Relaxed crystal structures

MoO3 (P21/m), relaxed in rev-vdW-DF2:
{"group": "P2_1/m", "cell": {"a": 3.908, "b": 3.698, "c": 7.323, "beta": 103.29}, "sites": [["Mo", "2e", 0.1607, 0.25, 0.205], ["O", "2e", 0.2223, 0.25, 0.44], ["O", "2e", 0.5941, 0.25, 0.1732], ["O", "2e", 0.9453, 0.25, 0.8703]]}

KMoOCl5 (C2/m), relaxed in rev-vdW-DF2:
{"group": "C2/m", "cell": {"a": 11.803, "b": 6.667, "c": 11.103, "beta": 103.15}, "sites": [["K", "4i", 0.7033, 0, 0.1237], ["Mo", "4i", 0.4181, 0, 0.2823], ["O", "4i", 0.5567, 0, 0.3657], ["Cl", "4i", 0.22, 0, 0.1285], ["Cl", "8j", 0.3428, 0.2478, 0.3863], ["Cl", "8j", 0.4608, 0.2451, 0.1434]]}

KMoOCl2F3 (P-1), relaxed in rev-vdW-DF2:
{"group": "P-1", "cell": {"a": 6.684, "b": 7.463, "c": 10.401, "alpha": 69.28, "beta": 114.12, "gamma": 138.11}, "sites": [["K", "2i", 0.7908, 0.9737, 0.1246], ["Mo", "2i", 0.9281, 0.4961, 0.2458], ["O", "2i", 0.2019, 0.7478, 0.3541], ["F", "2i", 0.5986, 0.1907, 0.1176], ["F", "2i", 0.8858, 0.7022, 0.0816], ["F", "2i", 1.1967, 0.5799, 0.1597], ["Cl", "2i", 0.5237, 0.3579, 0.3023], ["Cl", "2i", 0.9311, 0.1924, 0.4075]]}

AgMoOF5 (P-1), relaxed in rev-vdW-DF2:
{"group": "P-1", "cell": {"a": 5.456, "b": 4.962, "c": 9.185, "alpha": 94.95, "beta": 87.76, "gamma": 89.12}, "sites": [["Ag", "2i", 0.7813, 0.9724, 0.0926], ["Mo", "2i", 0.2604, 0.4939, 0.2844], ["O", "2i", 0.1286, 0.7174, 0.4122], ["F", "2i", 0.4031, 0.2241, 0.1124], ["F", "2i", 0.1409, 0.6661, 0.1205], ["F", "2i", 0.5607, 0.6686, 0.2567], ["F", "2i", 0.9873, 0.2607, 0.2645], ["F", "2i", 0.4074, 0.2588, 0.4022]]}

CsMoOBr3F2 (P-1), relaxed in rev-vdW-DF2:
{"group": "P-1", "cell": {"a": 6.505, "b": 7.014, "c": 10.785, "alpha": 90.22, "beta": 98.75, "gamma": 114.97}, "sites": [["Cs", "2i", 0.3898, 0.7239, 0.1114], ["Mo", "2i", 0.8487, 0.3552, 0.2761], ["O", "2i", 0.119, 0.5166, 0.3475], ["F", "2i", 0.5511, 0.1766, 0.1619], ["F", "2i", 0.8704, 0.5369, 0.1359], ["Br", "2i", 0.6451, 0.5311, 0.3704], ["Br", "2i", 0.7592, 0.0837, 0.4272], ["Br", "2i", 1.0027, 0.1548, 0.1437]]}

CsMoOBr2F3 (C2/m), relaxed in rev-vdW-DF2:
{"group": "C2/m", "cell": {"a": 8.383, "b": 8.907, "c": 11.256, "beta": 108.36}, "sites": [["Cs", "4i", 0.8121, 0, 0.1281], ["Mo", "4i", 0.3938, 0, 0.249], ["O", "4i", 0.5952, 0, 0.3451], ["F", "4i", 0.1584, 0, 0.1276], ["F", "8j", 0.4303, 0.1444, 0.1311], ["Br", "8j", 0.2983, 0.2021, 0.3593]]}

NaMoOBr2F3 (C2/m), relaxed in rev-vdW-DF2:
{"group": "C2/m", "cell": {"a": 7.692, "b": 7.33, "c": 11.249, "beta": 95.34}, "sites": [["Na", "4i", 0.8254, 0, 0.0738], ["Mo", "4i", 0.3788, 0, 0.2109], ["O", "4i", 0.5996, 0, 0.2099], ["F", "4i", 0.119, 0, 0.1618], ["F", "8j", 0.3605, 0.18, 0.0821], ["Br", "8j", 0.3536, 0.2416, 0.3567]]}

LiMoOCl2F3 (C2/m), relaxed in rev-vdW-DF2:
{"group": "C2/m", "cell": {"a": 7.387, "b": 6.669, "c": 11.271, "beta": 91.55}, "sites": [["Li", "4i", 0.878, 0, 0.1429], ["Mo", "4i", 0.3907, 0, 0.2196], ["O", "4i", 0.6193, 0, 0.2051], ["F", "4i", 0.121, 0, 0.1951], ["F", "8j", 0.3636, 0.2108, 0.1014], ["Cl", "8j", 0.3698, 0.2398, 0.3638]]}

LiMoOCl2F3 (P-1), relaxed in r2SCAN+rVV10:
{"group": "P-1", "cell": {"a": 4.94, "b": 6.72, "c": 10.179, "alpha": 88.79, "beta": 88.95, "gamma": 134.37}, "sites": [["Li", "2i", 0.8497, 1.0639, 0.0933], ["Mo", "2i", 0.8273, 0.5413, 0.2169], ["O", "2i", 0.3017, 0.768, 0.1929], ["F", "2i", 0.2793, 0.299, 0.1933], ["F", "2i", 0.8462, 0.7631, 0.0762], ["F", "2i", 0.7306, 0.2939, 0.0872], ["Cl", "2i", 0.786, 0.7612, 0.3693], ["Cl", "2i", 0.7459, 0.2627, 0.3763]]}

LiMoOBrF4 (P1), relaxed in rev-vdW-DF2:
{"group": "P1", "cell": {"a": 5.019, "b": 6.864, "c": 10.016, "alpha": 87.29, "beta": 88.42, "gamma": 134.67}, "sites": [["Li", "1a", 0.8497, 0.0639, 0.097], ["Li", "1a", 0.1104, 0.917, 0.8856], ["Mo", "1a", 0.8229, 0.5384, 0.217], ["Mo", "1a", 0.1519, 0.4522, 0.7671], ["O", "1a", 0.3006, 0.7713, 0.192], ["O", "1a", 0.6777, 0.2363, 0.7876], ["F", "1a", 0.2806, 0.2964, 0.1908], ["F", "1a", 0.8522, 0.7679, 0.0682], ["F", "1a", 0.7474, 0.3039, 0.087], ["F", "1a", 0.702, 0.6914, 0.7798], ["F", "1a", 0.1187, 0.2274, 0.9094], ["F", "1a", 0.2479, 0.6976, 0.8898], ["F", "1a", 0.1758, 0.2693, 0.6448], ["F", "1a", 0.2643, 0.6939, 0.6283], ["Br", "1a", 0.7594, 0.7527, 0.3826], ["Br", "1a", 0.7283, 0.2401, 0.3951]]}

LiMoOCl2F3 (C2/m), relaxed in rev-vdW-DF2:
{"group": "C2/m", "cell": {"a": 9.944, "b": 6.336, "c": 9.986, "beta": 93.69}, "sites": [["Li", "4i", 0.9052, 0, 0.091], ["Mo", "4i", 0.2573, 0, 0.2523], ["O", "4i", 0.3828, 0, 0.3723], ["F", "4i", 0.1004, 0, 0.0969], ["F", "8j", 0.3328, 0.2133, 0.1388], ["Cl", "8j", 0.1322, 0.2548, 0.346]]}

LiMoOCl2F3 (P-1), relaxed in rev-vdW-DF2:
{"group": "P-1", "cell": {"a": 5.786, "b": 6.025, "c": 9.964, "alpha": 87.02, "beta": 95.93, "gamma": 125.03}, "sites": [["Li", "2i", 0.8137, 0.9622, 0.0865], ["Mo", "2i", 0.5417, 0.2763, 0.2517], ["O", "2i", 0.8139, 0.4704, 0.3665], ["F", "2i", 0.1992, 0.0705, 0.1018], ["F", "2i", 0.6047, 0.582, 0.1462], ["F", "2i", 0.7391, 0.2395, 0.1164], ["Cl", "2i", 0.2021, 0.2367, 0.3697], ["Cl", "2i", 0.4399, 0.8667, 0.3251]]}

LiMoOBr2F3 (P-1), relaxed in rev-vdW-DF2:
{"group": "P-1", "cell": {"a": 5.884, "b": 6.39, "c": 9.88, "alpha": 89.16, "beta": 92.82, "gamma": 125.05}, "sites": [["Li", "2i", 0.8112, 0.9521, 0.0921], ["Mo", "2i", 0.5385, 0.2716, 0.2435], ["O", "2i", 0.7906, 0.4246, 0.366], ["F", "2i", 0.2052, 0.0968, 0.0962], ["F", "2i", 0.6358, 0.5758, 0.1479], ["F", "2i", 0.7353, 0.231, 0.1048], ["Br", "2i", 0.1865, 0.2421, 0.3801], ["Br", "2i", 0.3962, 0.839, 0.3056]]}

NaLiMo2O2Br2F8 (P-1), relaxed in rev-vdW-DF2:
{"group": "P-1", "cell": {"a": 7.338, "b": 7.244, "c": 10.075, "alpha": 91.3, "beta": 85.75, "gamma": 96.51}, "sites": [["Li", "2i", 0.4129, 0.6738, 0.0628], ["Na", "2i", 0.8533, 0.1077, 0.0901], ["Mo", "2i", 0.3592, 0.1074, 0.2416], ["Mo", "2i", 0.8528, 0.6083, 0.2045], ["O", "2i", 0.5886, 0.089, 0.2363], ["O", "2i", 0.0787, 0.5791, 0.1962], ["F", "2i", 0.099, 0.1158, 0.2052], ["F", "2i", 0.4032, 0.2791, 0.0894], ["F", "2i", 0.3288, 0.9116, 0.0945], ["F", "2i", 0.5877, 0.6425, 0.1823], ["F", "2i", 0.8964, 0.7962, 0.0694], ["F", "2i", 0.7954, 0.4182, 0.0685], ["F", "2i", 0.8473, 0.7954, 0.3319], ["F", "2i", 0.7746, 0.4306, 0.3323], ["Br", "2i", 0.3366, 0.3666, 0.3922], ["Br", "2i", 0.2695, 0.8726, 0.4092]]}

NaLiMo2O2Br2F8 (P-1), relaxed in r2SCAN+rVV10:
{"group": "P-1", "cell": {"a": 7.139, "b": 6.944, "c": 10.169, "alpha": 90.92, "beta": 85.44, "gamma": 94.55}, "sites": [["Li", "2i", 0.349, 0.597, 0.1057], ["Na", "2i", 0.8436, 0.114, 0.085], ["Mo", "2i", 0.3434, 0.1103, 0.243], ["Mo", "2i", 0.8458, 0.6144, 0.2015], ["O", "2i", 0.5778, 0.0916, 0.2292], ["O", "2i", 0.0775, 0.5794, 0.1961], ["F", "2i", 0.0762, 0.1263, 0.2119], ["F", "2i", 0.374, 0.3091, 0.1056], ["F", "2i", 0.3122, 0.9116, 0.1021], ["F", "2i", 0.5784, 0.6554, 0.1785], ["F", "2i", 0.8936, 0.8037, 0.0652], ["F", "2i", 0.7956, 0.4263, 0.0625], ["F", "2i", 0.835, 0.8077, 0.3253], ["F", "2i", 0.7649, 0.426, 0.3222], ["Br", "2i", 0.3208, 0.3715, 0.4023], ["Br", "2i", 0.2625, 0.8711, 0.4129]]}
